Relaxed structures from a DFT study of the recoil ejection of N from the surface of bare β-Si3N4(10-10)

They can include metastable forms, forms that only their symmetry keeps from distorting, and reference structures, such as a clean host or a free molecule. Many lattices were held, and may come from another functional. Learned potentials proposed many of the starting structures, and made any amorphous part.

A slab (12 H, 48 N and 36 Si atoms), relaxed in r2SCAN with the first 48 atoms held:
96
Lattice="11.5584 0 0 -1.5723 11.451 0 0 0 20.4" pbc="T T F"
H 10.957 0.417 2
H 8.768 2.326 2
H 6.58 4.234 2
H 4.391 6.143 2
H 2.203 8.051 2
H 0.014 9.96 2
H 4.838 0.961 3.159
H 2.649 2.87 3.159
H 0.461 4.778 3.159
H 9.831 6.686 3.159
H 7.642 8.595 3.159
H 5.454 10.504 3.159
Si 10.872 0.317 3.477
Si 8.683 2.225 3.477
Si 6.495 4.134 3.477
Si 4.306 6.042 3.477
Si 2.118 7.951 3.477
Si -0.071 9.859 3.477
N 5.232 0.477 3.955
N 9.247 0.663 3.975
N 3.044 2.386 3.955
N 7.058 2.571 3.975
N 0.855 4.294 3.955
N 4.87 4.48 3.975
N 10.225 6.203 3.955
N 2.681 6.388 3.975
N 8.037 8.111 3.955
N 0.493 8.297 3.975
N 5.848 10.02 3.955
N 9.863 10.205 3.975
N 0.355 1.511 4.179
N 9.725 3.42 4.179
N 7.536 5.328 4.179
N 5.348 7.237 4.179
N 3.159 9.145 4.179
N 0.971 11.054 4.179
Si 1.998 1.187 4.629
Si -0.191 3.095 4.629
Si 9.18 5.003 4.629
Si 6.991 6.912 4.629
Si 4.802 8.821 4.629
Si 2.614 10.729 4.629
Si 6.138 1.516 4.997
Si 3.95 3.425 4.997
Si 1.761 5.333 4.997
Si -0.427 7.242 4.997
Si 8.943 9.15 4.997
Si 6.754 11.059 4.997
N 7.274 0.606 5.906
N 5.067 2.518 5.908
N 2.898 4.423 5.906
N 0.69 6.335 5.908
N 10.079 8.24 5.906
N 7.871 10.152 5.908
N -0.04 3.242 6.365
N 7.142 7.059 6.365
N 2.765 10.876 6.365
N 1.971 1.134 6.477
N 9.152 4.951 6.477
N 4.775 8.768 6.477
Si 3.468 0.561 7.405
Si 1.198 2.539 7.406
Si 10.65 4.378 7.405
Si 8.38 6.356 7.406
Si 6.273 8.195 7.405
Si 4.003 10.173 7.406
Si 7.385 0.757 7.652
Si 5.218 2.645 7.654
Si 3.009 4.574 7.652
Si 0.841 6.462 7.654
Si 10.19 8.391 7.652
Si 8.022 10.279 7.654
Si 8.084 3.732 7.836
Si 3.708 7.549 7.836
Si -0.669 11.366 7.836
N 6.977 2.475 7.877
N 2.6 6.292 7.877
N 9.781 10.109 7.877
N 9.103 0.493 8.011
N 4.726 4.31 8.011
N 0.349 8.127 8.011
Si 10.162 1.695 8.309
Si 5.785 5.512 8.309
Si 1.408 9.329 8.309
N 0.22 1.369 8.37
N 4.272 1.552 8.387
N 9.62 3.252 8.367
N 2.071 3.474 8.384
N 7.402 5.186 8.37
N -0.105 5.369 8.387
N 5.243 7.069 8.367
N 9.252 7.291 8.384
N 3.025 9.003 8.37
N 7.077 9.187 8.387
N 0.866 10.886 8.367
N 4.875 11.108 8.384
